Relaxed structures from a DFT study of interstitial H in amorphous In-Ga-Sn-Zn oxide (In:Ga:Sn:Zn = 2:1:1:2)

They can include metastable forms and reference structures, such as a clean host or a free molecule. Learned potentials proposed many of the starting structures, and made any amorphous part.

A periodic cell (Ga10HIn20O85Sn10Zn20, charge +1), relaxed in r2SCAN:
146
Lattice="12.1761 0 0 0 12.1761 0 0 0 12.1761" pbc="T T T"
O 11.321 9.687 0.053
O 8.963 12.167 0.136
Zn 3.167 5.314 0.168
O 0.304 0.406 0.29
In 9.955 2.222 0.361
Ga 6.561 3.699 0.362
O 4.732 3.804 0.404
H 11.479 6.903 0.468
O 3.078 11.739 0.671
O 7.572 2.241 0.891
O 2.234 2.367 1.017
Zn 9.786 10.57 0.974
In 7.025 0.16 1.052
O 1.605 8.043 1.077
Ga 6.041 6.669 1.209
Zn 0.653 3.56 1.295
O 1.547 5.231 1.293
O 7.14 5.192 1.404
In 9.305 5.775 1.359
O 11.203 6.861 1.427
O 4.236 6.456 1.498
Zn 3.616 8.303 1.501
Zn 0.329 9.439 1.594
Ga 3.847 2.904 1.725
O 6.622 8.367 1.651
O 9.76 3.838 1.946
O 5.598 10.988 1.934
O 10.341 1.198 2.108
O 4.698 1.411 2.394
In 0.15 0.619 2.503
Sn 0.804 6.644 2.452
O 8.502 10.668 2.525
O 11.634 10.827 2.518
Sn 3.811 11.681 2.58
Zn 8.163 2.755 2.731
Zn 8.3 8.66 2.749
O 3.191 9.695 2.79
O 0.371 2.727 3.121
O 8.666 6.758 3.096
O 7.18 0.702 3.228
O 3.459 3.832 3.247
Zn 4.017 5.646 3.431
O 2.189 0.5 3.475
O 6.488 3.438 3.507
O 0.529 8.449 3.52
In 9.328 0.24 3.694
O 2.402 6.696 3.805
In 6.618 10.829 3.768
O 11.853 5.659 3.885
O 5.647 6.575 3.949
In 10.813 3.619 3.972
In 7.272 5.315 4.076
Sn 5.667 1.741 4.247
O 9.954 8.858 4.206
O 9.18 2.255 4.378
In 2.152 2.62 4.366
Sn 2.391 8.742 4.453
In 11.736 10.207 4.515
O 4.764 11.758 4.464
O 11.278 0.205 4.63
O 7.121 9.017 4.655
O 9.262 4.842 4.819
In 10.106 6.774 4.783
Ga 5.753 7.896 5.232
O 1.577 10.422 5.189
O 8.327 11.374 5.296
O 3.972 1.933 5.418
O 4.127 8.682 5.427
In 1.089 5.943 5.561
In 2.855 12.046 5.617
O 1.562 4.003 5.762
Sn 8.903 9.46 5.834
O 6.793 1.714 5.97
Ga 11.514 1.312 6.119
O 11.069 3.122 6.144
In 8.424 3.25 6.115
O 6.967 4.782 6.095
O 1.699 7.804 6.193
O 1.203 1.252 6.318
O 4.1 5.578 6.546
O 11.393 6.584 6.499
O 8.785 7.536 6.508
O 10.864 9.849 6.452
Zn 3.56 7.475 7.027
O 5.987 7.512 7.048
Zn 2.965 4.108 7.106
In 7.484 12.13 7.105
Zn 0.011 8.216 7.178
Zn 4.99 1.906 7.26
O 10.521 0.62 7.527
O 7.924 10.01 7.516
Zn 12.122 4.166 7.633
Sn 5.838 5.388 7.622
O 2.781 11.765 7.64
O 5.527 0.079 7.723
Zn 10.01 6.402 8.016
O 8.667 2.828 8.106
O 1.592 5.326 8.081
O 3.264 2.519 8.173
In 11.215 10.939 8.238
O 5.855 3.431 8.302
Sn 7.573 8.139 8.268
Sn 1.734 1.157 8.419
O 7.41 6.144 8.748
O 3.374 8.434 8.655
O 0.297 9.265 8.661
Zn 10.432 2.295 8.783
O 0.255 2.557 8.835
O 10.742 4.857 8.869
In 2.218 10.144 8.863
O 9.451 7.973 9.072
O 7.716 0.42 9.242
O 4.555 5.833 9.219
O 0.674 11.826 9.332
Sn 7.269 2.576 9.513
Ga 2.702 5.603 9.482
O 6.425 8.959 9.774
In 5.635 11.874 9.752
Zn 3.981 2.765 10.138
In 4.665 7.734 10.127
O 10.242 10.907 10.062
O 3.772 11.114 10.054
O 2.327 1.554 10.44
Ga 9.061 0.044 10.483
O 5.627 1.748 10.455
O 9.512 1.903 10.509
Zn 0.957 3.166 10.582
Zn 7.703 5.909 10.629
O 2.648 4.186 10.686
Zn 11.018 5.236 10.729
O 7.349 4.011 10.902
O 2.748 6.835 10.922
In 10.206 8.398 10.931
O 11.918 7.074 11.032
O 1.729 9.705 11.072
Zn 12.103 11.144 11.131
Ga 1.315 7.918 11.372
O 9.417 6.178 11.509
O 6.281 7.019 11.535
O 6.477 11.13 11.547
Ga 3.382 10.393 11.636
O 11.67 3.572 11.838
Sn 6.706 9.145 11.897
O 4.499 8.986 12.002
Ga 2.013 0.914 12.106
O 8.673 9.089 12.162

A periodic cell (Ga10HIn20O85Sn10Zn20, charge +1), relaxed in HSE06:
146
Lattice="12.1761 0 0 0 12.1761 0 0 0 12.1761" pbc="T T T"
O 11.287 9.689 0.058
O 8.919 12.158 0.125
Zn 3.153 5.32 0.169
O 0.328 0.393 0.311
Ga 6.568 3.688 0.342
In 9.966 2.223 0.37
O 4.744 3.792 0.402
H 11.471 6.899 0.481
O 3.099 11.738 0.677
O 7.56 2.234 0.896
In 7.012 0.162 1.05
O 2.249 2.368 1.018
Zn 9.73 10.559 0.95
O 1.592 8.043 1.077
Ga 6.045 6.663 1.182
Zn 0.668 3.562 1.306
O 1.545 5.24 1.315
O 7.141 5.187 1.371
In 9.299 5.759 1.379
O 11.198 6.84 1.433
O 4.246 6.457 1.49
Zn 3.607 8.301 1.492
O 6.631 8.357 1.621
Zn 0.304 9.44 1.589
Ga 3.865 2.895 1.72
O 9.761 3.829 1.954
O 5.609 11.002 1.951
O 10.331 1.178 2.099
O 4.704 1.406 2.408
In 0.142 0.617 2.511
Sn 0.796 6.654 2.455
O 11.668 10.832 2.548
O 8.515 10.656 2.552
Sn 3.818 11.676 2.589
Zn 8.169 2.745 2.735
Zn 8.266 8.644 2.783
O 3.202 9.695 2.794
O 0.365 2.716 3.13
O 8.655 6.737 3.107
O 7.188 0.702 3.232
O 3.479 3.827 3.234
Zn 4.012 5.656 3.416
O 2.201 0.502 3.475
O 6.514 3.429 3.544
O 0.531 8.448 3.519
In 9.332 0.239 3.705
O 2.397 6.708 3.787
In 6.628 10.844 3.774
O 11.846 5.667 3.884
In 10.815 3.619 3.992
O 5.656 6.565 3.965
In 7.268 5.31 4.105
Sn 5.672 1.733 4.247
O 9.954 8.839 4.231
In 2.17 2.625 4.343
O 9.191 2.25 4.394
Sn 2.391 8.74 4.441
In 11.739 10.206 4.52
O 4.766 11.755 4.463
O 11.273 0.207 4.634
O 7.114 9.029 4.653
O 9.261 4.834 4.828
In 10.095 6.766 4.797
Ga 5.752 7.9 5.231
O 1.582 10.413 5.178
O 8.324 11.372 5.309
O 3.983 1.93 5.401
O 4.12 8.668 5.413
In 1.072 5.943 5.543
In 2.838 12.048 5.606
O 1.607 4.028 5.712
Sn 8.908 9.463 5.84
O 6.791 1.69 5.969
Ga 11.534 1.321 6.112
O 11.111 3.132 6.133
In 8.398 3.234 6.113
O 6.983 4.789 6.116
O 1.701 7.789 6.167
O 1.217 1.255 6.317
O 10.858 9.873 6.449
O 11.396 6.596 6.493
O 8.79 7.553 6.52
O 4.116 5.584 6.563
Zn 3.556 7.484 7.021
O 6.002 7.518 7.041
Zn 2.961 4.114 7.095
Zn 0.031 8.238 7.149
In 7.456 12.103 7.11
Zn 4.973 1.898 7.252
O 10.563 0.625 7.524
O 7.919 10.002 7.511
Sn 5.837 5.401 7.624
O 2.776 11.771 7.625
O 5.529 0.082 7.749
Zn 12.117 4.174 7.663
Zn 10.024 6.42 8.023
O 8.666 2.824 8.102
O 1.601 5.316 8.08
O 3.257 2.516 8.171
In 11.237 10.952 8.238
O 5.853 3.44 8.275
Sn 7.571 8.139 8.268
Sn 1.736 1.158 8.414
O 0.321 9.292 8.627
O 3.376 8.449 8.651
Zn 10.434 2.262 8.783
O 0.266 2.551 8.833
O 7.389 6.156 8.752
O 10.749 4.881 8.886
In 2.23 10.16 8.861
O 9.432 7.97 9.093
O 7.719 0.444 9.243
O 4.547 5.842 9.216
O 0.694 11.834 9.326
Sn 7.244 2.582 9.476
Ga 2.701 5.6 9.484
O 6.417 8.945 9.766
In 5.627 11.893 9.77
Zn 3.959 2.762 10.136
In 4.656 7.738 10.112
O 10.261 10.946 10.051
O 3.773 11.118 10.055
O 2.32 1.549 10.448
O 5.622 1.761 10.429
Ga 9.067 0.062 10.481
O 9.565 1.89 10.532
Zn 0.954 3.147 10.587
Zn 7.697 5.899 10.63
O 2.64 4.192 10.689
Zn 11.008 5.236 10.75
O 7.356 3.986 10.879
O 2.732 6.842 10.911
In 10.19 8.375 10.949
O 11.907 7.089 11.047
O 1.725 9.71 11.077
Zn 12.094 11.149 11.134
Ga 1.308 7.925 11.374
O 9.406 6.17 11.537
O 6.269 7.024 11.518
Ga 3.38 10.396 11.632
O 6.437 11.123 11.555
O 11.677 3.569 11.852
Sn 6.687 9.141 11.876
O 4.489 8.984 11.989
Ga 2.026 0.91 12.12
O 8.644 9.104 12.113

A periodic cell (Ga10HIn20O85Sn10Zn20, charge +1), relaxed in r2SCAN:
146
Lattice="12.1761 0 0 0 12.1761 0 0 0 12.1761" pbc="T T T"
O 11.35 9.731 0.031
O 9.05 0.018 0.117
Zn 3.16 5.312 0.181
O 0.288 0.363 0.29
In 9.993 2.239 0.399
Ga 6.556 3.667 0.388
O 4.732 3.792 0.446
O 8.681 8.96 0.365
O 3.074 11.734 0.665
O 7.578 2.217 0.911
O 2.222 2.357 1.024
O 1.591 8.095 1.005
Zn 9.901 10.674 1.029
In 7.124 0.101 1.103
O 1.485 5.279 1.227
Ga 6.043 6.647 1.221
Zn 0.676 3.576 1.319
O 7.155 5.177 1.393
In 9.359 5.746 1.423
O 11.016 7.074 1.415
O 4.232 6.443 1.485
Zn 3.616 8.297 1.492
Zn 0.371 9.514 1.565
O 6.489 8.367 1.724
Ga 3.829 2.898 1.75
O 9.762 3.807 1.978
O 5.612 10.993 1.965
O 10.341 1.204 2.143
Sn 0.634 6.72 2.277
O 4.662 1.418 2.447
In 0.143 0.62 2.522
Zn 8.361 8.675 2.532
O 8.462 10.748 2.499
O 11.569 10.834 2.499
Sn 3.817 11.674 2.58
Zn 8.12 2.747 2.754
O 3.16 9.694 2.776
O 0.371 2.732 3.139
O 8.576 6.768 3.1
O 3.393 3.855 3.248
O 7.158 0.717 3.267
Zn 3.959 5.676 3.4
O 2.167 0.487 3.484
O 0.478 8.473 3.487
O 6.466 3.453 3.554
In 9.306 0.243 3.723
O 2.315 6.711 3.686
O 11.808 5.636 3.763
In 6.609 10.803 3.823
In 10.792 3.592 3.977
O 5.58 6.561 4.015
In 7.237 5.341 4.095
O 9.869 8.851 4.182
Sn 5.656 1.731 4.282
O 9.162 2.258 4.397
In 2.138 2.614 4.386
Sn 2.354 8.718 4.42
In 11.698 10.193 4.499
O 4.735 11.741 4.477
O 11.265 0.2 4.62
In 10.135 6.788 4.642
O 9.266 4.869 4.814
O 7.082 9.004 4.772
O 1.545 10.393 5.184
Ga 5.703 7.887 5.297
O 8.301 11.352 5.288
O 3.943 1.924 5.437
In 1.061 5.925 5.37
O 4.067 8.655 5.449
In 2.809 12.02 5.597
O 1.53 4.006 5.801
Sn 8.866 9.443 5.849
O 6.804 1.757 5.987
Ga 11.38 1.291 6.148
In 8.405 3.27 6.114
O 1.656 7.734 6.137
O 11.02 3.12 6.167
O 7.05 4.889 6.155
O 1.08 1.195 6.364
O 11.369 6.514 6.408
O 10.836 9.801 6.402
O 4.135 5.593 6.58
O 8.868 7.574 6.762
Zn 3.459 7.431 7.03
Zn 2.998 4.134 7.113
O 6.017 7.537 7.124
In 7.764 0.076 7.169
Zn 12.159 8.116 7.174
Zn 4.988 1.827 7.283
O 10.2 0.497 7.365
Zn 0.063 4.182 7.552
O 8.027 10.052 7.591
O 2.853 11.824 7.629
O 5.734 0.081 7.731
Sn 5.876 5.441 7.661
Zn 9.814 6.148 7.775
O 8.61 2.871 8.129
O 1.652 5.332 8.124
In 11.213 10.964 8.135
O 3.258 2.515 8.158
O 5.813 3.466 8.277
Sn 1.71 1.182 8.392
Sn 7.574 8.219 8.364
O 0.339 9.323 8.505
O 3.357 8.426 8.638
O 0.239 2.606 8.819
O 10.725 4.838 8.82
O 7.577 6.196 8.778
In 2.244 10.171 8.799
Zn 10.39 2.768 8.919
O 0.646 11.852 9.248
O 7.759 0.504 9.344
O 4.636 5.87 9.27
Sn 7.165 2.573 9.498
Ga 2.769 5.598 9.511
O 9.286 8.391 9.6
H 9.494 9.356 9.599
In 5.722 11.791 9.745
O 6.386 9.032 9.821
O 10.252 10.97 9.97
O 3.822 11.097 10.026
Zn 3.947 2.716 10.142
In 4.65 7.794 10.138
O 2.281 1.537 10.438
O 5.565 1.7 10.422
Ga 9.187 0.164 10.47
O 9.645 1.989 10.549
Zn 0.982 3.164 10.581
O 2.688 4.173 10.7
Zn 11.144 5.24 10.722
Zn 7.691 5.871 10.674
O 12.015 7.032 10.763
O 7.285 3.985 10.898
O 2.795 6.841 10.934
O 1.731 9.715 10.989
Zn 12.09 11.123 11.035
Ga 1.322 7.914 11.299
O 9.441 6.013 11.52
O 6.333 7.051 11.556
In 10.314 8.017 11.554
Ga 3.369 10.403 11.605
O 6.563 11.101 11.588
O 11.713 3.591 11.838
O 4.49 9.005 12.007
Sn 6.721 9.134 11.979
Ga 1.985 0.902 12.115

A periodic cell (Ga10HIn20O85Sn10Zn20, charge +1), relaxed in HSE06:
146
Lattice="12.1761 0 0 0 12.1761 0 0 0 12.1761" pbc="T T T"
O 11.337 9.728 0.038
O 9.033 0.001 0.116
Zn 3.143 5.323 0.175
O 0.317 0.344 0.325
In 9.999 2.239 0.415
Ga 6.573 3.644 0.366
O 4.755 3.777 0.441
O 8.665 8.958 0.366
O 3.101 11.735 0.673
O 7.575 2.196 0.919
O 2.24 2.366 1.023
O 1.584 8.093 1.005
Zn 9.888 10.67 1.04
In 7.139 0.073 1.121
O 1.485 5.287 1.245
Ga 6.045 6.629 1.191
Zn 0.686 3.579 1.323
O 7.162 5.167 1.351
In 9.356 5.734 1.424
O 11.012 7.055 1.425
O 4.239 6.44 1.474
Zn 3.622 8.3 1.483
Zn 0.359 9.513 1.569
Ga 3.85 2.896 1.742
O 6.476 8.351 1.695
O 9.762 3.803 1.986
O 5.62 11.006 2.001
O 10.329 1.191 2.145
Sn 0.631 6.726 2.274
In 0.127 0.614 2.539
O 4.655 1.42 2.473
Zn 8.314 8.67 2.543
O 8.453 10.755 2.52
O 11.566 10.833 2.517
Sn 3.822 11.674 2.595
Zn 8.122 2.743 2.757
O 3.16 9.697 2.775
O 0.363 2.724 3.143
O 8.568 6.75 3.095
O 3.412 3.859 3.232
O 7.154 0.723 3.286
Zn 3.96 5.692 3.387
O 2.164 0.492 3.486
O 0.476 8.472 3.482
O 6.489 3.456 3.586
In 9.298 0.247 3.74
O 2.309 6.723 3.674
O 11.812 5.637 3.756
In 6.603 10.83 3.856
In 10.79 3.589 3.994
O 5.593 6.554 4.028
In 7.241 5.345 4.121
O 9.86 8.833 4.203
Sn 5.654 1.741 4.285
In 2.155 2.629 4.35
O 9.165 2.26 4.414
Sn 2.351 8.719 4.406
In 11.691 10.189 4.5
O 4.715 11.741 4.487
O 11.253 0.198 4.621
In 10.144 6.781 4.611
O 9.271 4.871 4.824
O 7.08 9.018 4.766
O 1.539 10.387 5.163
Ga 5.705 7.896 5.291
O 8.3 11.35 5.303
O 3.943 1.933 5.422
In 1.058 5.926 5.353
O 4.062 8.645 5.425
In 2.775 12.025 5.593
O 1.556 4.018 5.761
Sn 8.865 9.438 5.856
O 6.794 1.742 5.987
In 8.372 3.259 6.111
O 1.663 7.725 6.112
Ga 11.376 1.286 6.151
O 11.05 3.116 6.156
O 7.061 4.896 6.17
O 1.067 1.171 6.385
O 11.372 6.539 6.377
O 10.828 9.818 6.398
O 4.145 5.6 6.589
O 8.871 7.59 6.792
Zn 3.464 7.446 7.021
Zn 3.001 4.133 7.098
O 6.028 7.545 7.111
Zn 0.001 8.149 7.134
In 7.769 0.06 7.188
Zn 4.971 1.81 7.274
O 10.197 0.479 7.355
Zn 0.079 4.161 7.557
O 8.014 10.043 7.584
O 2.848 11.826 7.619
Sn 5.873 5.459 7.659
Zn 9.859 6.156 7.741
O 5.761 0.095 7.769
O 8.598 2.862 8.124
O 1.661 5.318 8.117
In 11.224 10.971 8.137
O 3.244 2.503 8.153
O 5.801 3.481 8.253
Sn 1.705 1.176 8.392
Sn 7.574 8.214 8.367
O 0.363 9.351 8.47
O 3.366 8.444 8.632
O 0.246 2.597 8.816
O 10.732 4.842 8.818
O 7.534 6.206 8.787
In 2.257 10.182 8.801
Zn 10.378 2.792 8.941
O 0.652 11.854 9.247
O 4.624 5.883 9.259
O 7.769 0.532 9.367
Sn 7.128 2.575 9.457
Ga 2.768 5.597 9.507
O 9.269 8.402 9.616
H 9.484 9.361 9.606
O 6.388 9.014 9.823
In 5.724 11.81 9.772
O 10.26 10.977 9.962
O 3.831 11.101 10.028
Zn 3.918 2.709 10.132
In 4.645 7.798 10.125
O 2.267 1.528 10.45
O 5.552 1.711 10.399
Ga 9.204 0.171 10.476
O 9.742 1.956 10.577
Zn 0.974 3.147 10.585
O 2.68 4.179 10.698
Zn 11.14 5.259 10.729
Zn 7.689 5.851 10.671
O 12.001 7.058 10.777
O 7.314 3.944 10.878
O 2.779 6.848 10.917
O 1.736 9.722 10.992
Zn 12.091 11.124 11.042
Ga 1.317 7.925 11.301
O 9.435 6.02 11.532
O 6.327 7.047 11.54
In 10.299 8.022 11.566
Ga 3.375 10.408 11.604
O 6.542 11.084 11.604
O 11.72 3.604 11.848
O 4.485 9.002 11.99
Sn 6.719 9.118 11.962
Ga 2 0.9 12.136

A periodic cell (Ga10HIn20O85Sn10Zn20, charge -1), relaxed in r2SCAN:
146
Lattice="12.1761 0 0 0 12.1761 0 0 0 12.1761" pbc="T T T"
O 11.278 9.73 0.01
O 8.878 0.018 0.117
Zn 3.172 5.331 0.176
O 0.372 0.349 0.337
In 9.979 2.409 0.319
Ga 6.56 3.753 0.376
O 4.724 3.872 0.462
O 3.158 11.77 0.668
O 7.443 2.256 0.941
Zn 9.716 10.615 0.925
O 2.28 2.369 1.049
In 6.985 0.179 1.057
O 1.557 8.059 1.095
Ga 6.056 6.686 1.21
Zn 0.711 3.559 1.359
O 1.597 5.234 1.364
O 7.191 5.24 1.361
In 9.44 5.863 1.399
O 4.247 6.492 1.506
Zn 3.536 8.311 1.487
O 11.141 7.136 1.625
O 6.629 8.38 1.66
Zn 12.066 9.155 1.663
Ga 3.88 2.929 1.761
O 10.313 1.277 2.041
O 5.596 11.003 1.984
O 9.802 3.981 2.188
Sn 0.723 6.64 2.437
In 0.091 0.587 2.481
O 4.681 1.429 2.46
O 8.457 10.692 2.51
O 11.498 10.805 2.52
Sn 3.807 11.682 2.611
Zn 8.208 2.815 2.717
Zn 8.288 8.673 2.774
O 3.202 9.699 2.816
O 0.367 2.703 3.153
O 8.623 6.759 3.157
O 7.167 0.727 3.252
O 3.472 3.855 3.285
Zn 4 5.69 3.41
O 2.159 0.49 3.496
O 6.508 3.476 3.515
In 9.312 0.254 3.634
O 0.5 8.459 3.593
O 2.369 6.707 3.796
In 6.608 10.873 3.827
O 11.879 5.631 3.961
O 5.639 6.571 3.975
In 10.818 3.635 4.054
In 7.298 5.336 4.11
O 9.919 8.865 4.195
Sn 5.7 1.783 4.277
In 2.151 2.623 4.338
O 9.18 2.254 4.41
Sn 2.367 8.745 4.447
In 11.714 10.226 4.516
O 4.729 11.759 4.501
O 11.241 0.22 4.602
O 7.091 9.034 4.667
In 10.119 6.794 4.796
O 9.278 4.873 4.948
Ga 5.734 7.908 5.235
O 1.556 10.416 5.218
O 8.316 11.376 5.264
O 3.958 1.94 5.428
O 4.102 8.681 5.435
In 1.129 5.929 5.568
In 2.796 12.048 5.618
O 1.525 3.95 5.798
Sn 8.88 9.477 5.826
O 6.831 1.762 5.995
O 6.952 4.801 6.121
Ga 11.328 1.251 6.172
O 10.982 3.083 6.244
In 8.443 3.284 6.169
O 1.692 7.795 6.198
O 1.018 1.123 6.407
O 10.866 9.8 6.43
O 4.07 5.596 6.53
O 8.764 7.562 6.5
O 11.391 6.539 6.554
Zn 3.54 7.491 7.033
Zn 2.988 4.095 7.113
O 5.984 7.541 7.055
In 7.826 0.085 7.186
Zn 4.963 1.796 7.245
Zn 0.002 8.204 7.169
O 10.124 0.411 7.35
Zn 0.007 4.145 7.598
Sn 5.813 5.436 7.617
O 8.005 10.044 7.559
O 5.779 0.086 7.722
O 2.849 11.813 7.652
O 3.226 2.474 8.135
O 1.612 5.34 8.065
Zn 10.078 6.38 8.095
O 8.59 2.911 8.221
O 5.709 3.453 8.219
In 11.135 10.902 8.225
Sn 7.604 8.153 8.271
Sn 1.671 1.152 8.411
O 0.318 9.303 8.598
O 3.372 8.455 8.655
O 0.278 2.604 8.814
O 7.385 6.162 8.773
In 2.213 10.168 8.851
O 10.774 4.803 8.978
Zn 10.363 2.824 9.084
O 9.466 7.938 9.079
O 4.53 5.883 9.197
O 0.603 11.829 9.28
O 7.773 0.57 9.408
Sn 7.036 2.597 9.455
Ga 2.682 5.645 9.495
In 5.696 11.79 9.716
O 6.424 9 9.76
O 10.194 10.8 10.04
O 3.791 11.101 10.028
Zn 3.893 2.744 10.094
In 4.661 7.764 10.134
O 2.271 1.534 10.448
O 5.48 1.692 10.386
Ga 9.216 0.092 10.496
O 10.224 1.619 10.538
Zn 0.967 3.164 10.573
O 2.672 4.201 10.665
Zn 7.733 5.897 10.659
O 7.084 4.048 10.809
O 11.974 7.127 10.776
Zn 11.11 5.329 10.895
O 2.741 6.856 10.947
In 10.213 8.354 10.975
O 1.73 9.731 11.055
Zn 12.115 11.154 11.123
Ga 1.277 7.942 11.407
O 9.428 6.303 11.527
O 6.277 7.049 11.527
Ga 3.387 10.414 11.626
O 6.365 11.124 11.588
H 9.264 3.872 11.793
O 11.851 3.703 11.882
Sn 6.692 9.159 11.911
O 4.475 8.988 12.01
Ga 2.044 0.921 12.141
O 8.65 9.126 12.147

A periodic cell (Ga10HIn20O85Sn10Zn20, charge -1), relaxed in HSE06:
146
Lattice="12.1761 0 0 0 12.1761 0 0 0 12.1761" pbc="T T T"
O 11.244 9.718 0.016
O 8.841 0.004 0.111
Zn 3.164 5.335 0.178
O 0.383 0.348 0.346
In 9.996 2.435 0.342
Ga 6.577 3.744 0.361
O 4.742 3.866 0.452
O 3.162 11.762 0.676
Zn 9.661 10.593 0.897
O 7.413 2.243 0.965
O 2.298 2.369 1.045
In 6.972 0.177 1.055
O 1.547 8.054 1.088
Ga 6.061 6.685 1.187
O 7.189 5.239 1.34
Zn 0.732 3.562 1.367
O 1.592 5.247 1.38
In 9.438 5.838 1.418
O 4.258 6.495 1.498
Zn 3.529 8.308 1.476
O 11.135 7.106 1.626
O 6.643 8.375 1.627
Ga 3.904 2.92 1.745
Zn 12.082 9.173 1.654
O 10.302 1.264 2.036
O 5.603 11.017 1.998
O 9.808 3.982 2.239
Sn 0.71 6.648 2.44
In 0.08 0.589 2.485
O 4.683 1.423 2.47
O 8.474 10.681 2.533
O 11.551 10.807 2.539
Sn 3.81 11.676 2.619
Zn 8.216 2.807 2.725
Zn 8.259 8.658 2.808
O 3.206 9.697 2.814
O 0.367 2.694 3.157
O 8.617 6.74 3.17
O 7.168 0.72 3.263
O 3.494 3.853 3.26
Zn 3.996 5.701 3.396
O 2.169 0.493 3.497
In 9.309 0.252 3.643
O 6.533 3.468 3.553
O 0.505 8.456 3.588
O 2.362 6.713 3.782
In 6.61 10.884 3.834
O 11.87 5.641 3.967
O 5.645 6.567 3.987
In 10.822 3.635 4.084
In 7.293 5.337 4.131
O 9.921 8.846 4.219
Sn 5.7 1.778 4.271
In 2.174 2.632 4.303
O 9.19 2.243 4.433
Sn 2.368 8.74 4.435
In 11.718 10.222 4.515
O 4.72 11.749 4.498
O 11.231 0.214 4.6
O 7.085 9.045 4.666
In 10.104 6.783 4.814
O 9.271 4.866 4.972
Ga 5.734 7.912 5.236
O 1.56 10.405 5.202
O 8.313 11.371 5.275
O 3.966 1.937 5.406
O 4.096 8.666 5.42
In 1.114 5.929 5.553
In 2.776 12.047 5.609
O 1.567 3.968 5.751
Sn 8.887 9.481 5.832
O 6.817 1.744 5.987
O 6.948 4.809 6.132
Ga 11.329 1.249 6.165
O 11.032 3.085 6.231
In 8.398 3.272 6.153
O 1.695 7.781 6.175
O 1.012 1.1 6.421
O 10.863 9.827 6.426
O 4.085 5.603 6.549
O 8.767 7.58 6.511
O 11.393 6.556 6.554
Zn 3.538 7.5 7.028
Zn 2.992 4.096 7.096
O 5.997 7.545 7.051
Zn 0.019 8.233 7.136
In 7.825 0.069 7.194
Zn 4.962 1.79 7.234
O 10.127 0.412 7.345
Zn 0.017 4.138 7.617
Sn 5.814 5.445 7.622
O 8.008 10.035 7.558
O 2.85 11.816 7.637
O 5.795 0.094 7.743
O 3.222 2.467 8.127
O 1.62 5.324 8.064
Zn 10.098 6.389 8.104
O 8.579 2.903 8.191
O 5.715 3.461 8.213
In 11.155 10.925 8.223
Sn 7.606 8.151 8.27
Sn 1.676 1.15 8.404
O 0.336 9.334 8.566
O 3.37 8.467 8.652
O 0.278 2.588 8.819
O 7.369 6.171 8.773
In 2.221 10.182 8.848
O 10.779 4.802 8.988
Zn 10.35 2.828 9.068
O 9.451 7.927 9.101
O 4.526 5.889 9.195
O 0.624 11.836 9.272
O 7.772 0.586 9.405
Sn 7.037 2.596 9.432
Ga 2.686 5.636 9.494
In 5.684 11.817 9.73
O 6.417 8.979 9.751
O 10.233 10.873 10.041
O 3.791 11.106 10.028
Zn 3.883 2.74 10.083
In 4.653 7.766 10.117
O 5.487 1.706 10.37
Ga 9.208 0.124 10.502
O 2.272 1.527 10.454
O 10.16 1.68 10.563
Zn 0.969 3.147 10.576
O 2.667 4.202 10.665
Zn 7.727 5.894 10.659
O 7.133 4.018 10.8
O 11.971 7.132 10.779
Zn 11.113 5.326 10.905
O 2.732 6.855 10.934
In 10.203 8.314 10.999
O 1.729 9.731 11.056
Zn 12.095 11.154 11.129
Ga 1.278 7.944 11.4
O 6.266 7.051 11.513
O 9.425 6.29 11.55
Ga 3.385 10.416 11.621
O 6.337 11.116 11.587
O 11.857 3.697 11.892
H 9.239 3.91 11.92
Sn 6.675 9.153 11.883
O 4.468 8.986 11.995
Ga 2.052 0.916 12.149
O 8.623 9.136 12.081
